Relaxed surfaces of InPSi2 (Pmm2)

Miller indices refer to the conventional cell with roughly a = 4.0 Å, b = 12.0 Å, c = 5.7 Å. A slab's termination, or an adsorbate's site, needn't be the most stable one. Unless it was free, the lattice is the bulk crystal's, which may come from another functional.

A (010) slab (3 In, 3 P and 6 Si atoms), relaxed in r2SCAN+rVV10 with the first 4 atoms held:
12
Lattice="3.9668 0 0 0 5.6514 0 0 0 24.2236" pbc="T T F"
Si 0 0.129 11.348
Si 1.983 4.459 11.369
Si 0 1.651 13.21
Si 1.983 3.008 13.21
P 1.983 3.851 6.871
In 0 5.159 7.588
In 1.983 2.899 9.279
P 0 1.291 9.397
Si 0 0.178 15.108
Si 1.983 4.504 15.053
In 1.983 2.553 16.695
P 0 1.084 17.193

A (011) slab (12 In, 12 P and 24 Si atoms), relaxed in r2SCAN+rVV10 with the first 20 atoms held:
48
Lattice="7.9337 0 0 0 13.3365 0 0 0 24.0886" pbc="T T F"
P 1.983 12.644 10.109
P 5.95 12.644 10.109
Si 0 6.17 10.525
Si 3.967 6.17 10.525
In 0 13.29 11.491
In 3.967 13.29 11.491
P 0 2.523 11.8
P 3.967 2.523 11.8
Si 1.983 6.746 11.755
Si 5.95 6.746 11.755
Si 1.983 9.028 12.289
Si 5.95 9.028 12.289
In 1.983 3.218 13.22
In 5.95 3.218 13.22
Si 0 9.607 13.477
Si 3.967 9.607 13.477
P 0 11.881 13.661
P 3.967 11.881 13.661
Si 1.983 5.693 13.849
Si 5.95 5.693 13.849
Si 1.973 5.896 7.349
Si 5.944 6 7.996
Si 3.862 7.059 8.343
P 0.006 9.317 8.305
P 3.962 9.307 8.288
In 5.278 1.127 8.372
In 2.407 1.236 8.418
Si 0.093 7.067 8.351
Si 5.982 3.729 8.695
Si 1.947 3.836 8.679
In 1.993 9.95 9.765
In 5.942 9.916 9.797
Si 3.962 3.888 9.999
Si 7.932 3.898 10.019
Si 0.077 6.306 15.093
Si 3.888 6.305 15.095
P 1.983 1.374 15.247
In 5.951 12.206 15.195
In 1.983 11.942 15.29
P 5.95 1.622 15.451
Si 0.109 8.674 15.672
Si 3.85 8.672 15.676
In 0.138 2.812 16.117
In 3.829 2.814 16.114
Si 5.945 9.644 16.166
Si 1.98 9.688 16.854
P 0.838 5.11 16.966
P 3.129 5.11 16.968

A (130) slab (24 In, 24 P and 48 Si atoms), relaxed in r2SCAN+rVV10 with the first 36 atoms held:
96
Lattice="11.3028 0 0 0 16.9572 0 0 0 25.6435" pbc="T T F"
Si 0.129 11.197 11.303
Si 5.781 11.197 11.303
In 2.841 13.981 11.261
In 8.492 13.981 11.261
In 5.543 0 11.409
In 11.194 0 11.409
Si 3.008 8.479 11.409
Si 8.66 8.479 11.409
Si 0.129 5.76 11.515
Si 5.781 5.76 11.515
In 2.841 2.976 11.556
In 8.492 2.976 11.556
Si 4.459 9.79 12.701
Si 10.111 9.79 12.701
P 1.26 12.609 12.693
P 6.911 12.609 12.693
Si 1.651 7.087 12.822
Si 7.302 7.087 12.822
P 4.017 15.565 12.822
P 9.669 15.565 12.822
Si 4.459 4.383 12.942
Si 10.111 4.383 12.942
P 1.26 1.565 12.95
P 6.911 1.565 12.95
Si 0.129 8.413 14.128
Si 5.781 8.413 14.128
In 2.841 11.197 14.087
In 8.492 11.197 14.087
Si 3.008 5.695 14.235
Si 8.66 5.695 14.235
In 5.543 14.173 14.235
In 11.194 14.173 14.235
Si 0.129 2.976 14.341
Si 5.781 2.976 14.341
In 2.841 0.192 14.382
In 8.492 0.192 14.382
P 10.384 5.174 6.99
P 0.571 6.846 7.152
Si 6.504 12.463 7.304
P 7.43 7.975 7.371
In 8.426 16.9 7.729
Si 9.067 9.406 8.007
Si 4.719 10.888 8.004
Si 0.648 13.425 8.322
In 6.344 2.132 8.619
In 8.439 5.922 8.635
Si 8.388 11.521 8.588
Si 11.18 8.438 8.741
Si 2.565 11.602 8.696
Si 5.595 14.234 8.722
In 3.579 16.064 8.737
In 10.762 3.42 8.776
In 2.466 6.246 8.763
Si 5.814 8.821 8.789
P 1.325 15.257 9.622
P 4.074 1.403 9.793
P 9.672 1.406 9.82
Si 10.198 12.583 9.807
P 7.044 15.555 9.841
Si 4.487 12.514 9.916
P 6.896 4.392 10.029
Si 4.511 7.226 10.04
Si 1.548 9.822 9.97
P 1.345 4.424 10.146
Si 7.361 9.949 10.12
Si 10.043 7.097 10.238
Si 4.392 7.077 15.406
Si 1.71 4.224 15.523
P 6.997 9.75 15.498
Si 10.162 6.947 15.604
P 1.244 9.782 15.614
Si 10.139 1.659 15.728
Si 7.199 4.351 15.674
Si 4.547 1.591 15.836
P 4.021 12.768 15.824
P 1.393 15.576 15.802
P 9.726 12.77 15.85
P 6.976 15.874 16.021
Si 8.217 2.571 16.948
Si 0.163 5.352 16.854
Si 5.529 5.735 16.903
In 8.118 7.928 16.881
In 5.111 10.753 16.867
In 9.231 15.067 16.907
Si 11.246 16.897 16.922
In 2.787 8.251 17.009
In 0.693 12.041 17.024
Si 2.736 2.653 17.055
Si 6.3 0.748 17.321
Si 10.37 3.286 17.639
Si 3.415 4.767 17.636
In 2.774 14.231 17.914
Si 0.852 1.71 18.339
P 1.779 6.198 18.273
P 6.222 7.327 18.492
P 4.732 9 18.653

A (031) slab (12 In, 12 P and 24 Si atoms), relaxed in r2SCAN+rVV10 with the first 15 atoms held:
48
Lattice="3.9668 0 0 0 20.8175 0 0 0 28.2431" pbc="T T F"
Si 1.983 15.16 11.503
In 1.983 1.023 11.577
Si 0 18.499 11.596
P 0 11.505 13.619
P 1.983 7.874 13.729
Si 1.983 15.273 13.845
P 0 4.354 13.917
Si 0 18.657 13.995
Si 1.983 1.195 14.125
In 1.983 12.809 14.514
In 0 9.117 14.614
Si 0 16.338 14.629
Si 1.983 19.763 14.783
Si 0 2.284 14.875
In 1.983 5.626 14.857
P 1.983 19.018 6.843
P 0 15.311 7.221
Si 0 8.589 7.349
Si 1.983 9.72 7.917
In 1.983 16.711 8.12
In 0 19.685 8.149
Si 1.983 12.05 8.345
Si 1.983 5.047 8.356
Si 0 6.431 8.441
Si 0 13.466 8.498
P 1.983 3.53 10.153
Si 1.983 10.894 10.475
P 0 6.91 10.63
P 0 20.568 10.593
Si 1.983 17.392 10.747
Si 0 14.025 10.806
In 1.983 8.359 11.17
In 0 4.494 11.4
Si 0 11.773 11.427
P 0 15.994 16.904
P 1.983 12.714 17.091
Si 0 2.468 17.177
P 0 8.844 17.243
Si 1.983 19.974 17.176
In 1.983 17.443 17.387
Si 1.983 5.781 17.477
In 1.983 10.336 17.493
Si 0 0.221 17.971
Si 1.983 3.5 18.01
Si 0 6.806 18.259
In 0 13.741 18.599
In 1.983 1.814 20.015
P 0 0.24 20.251
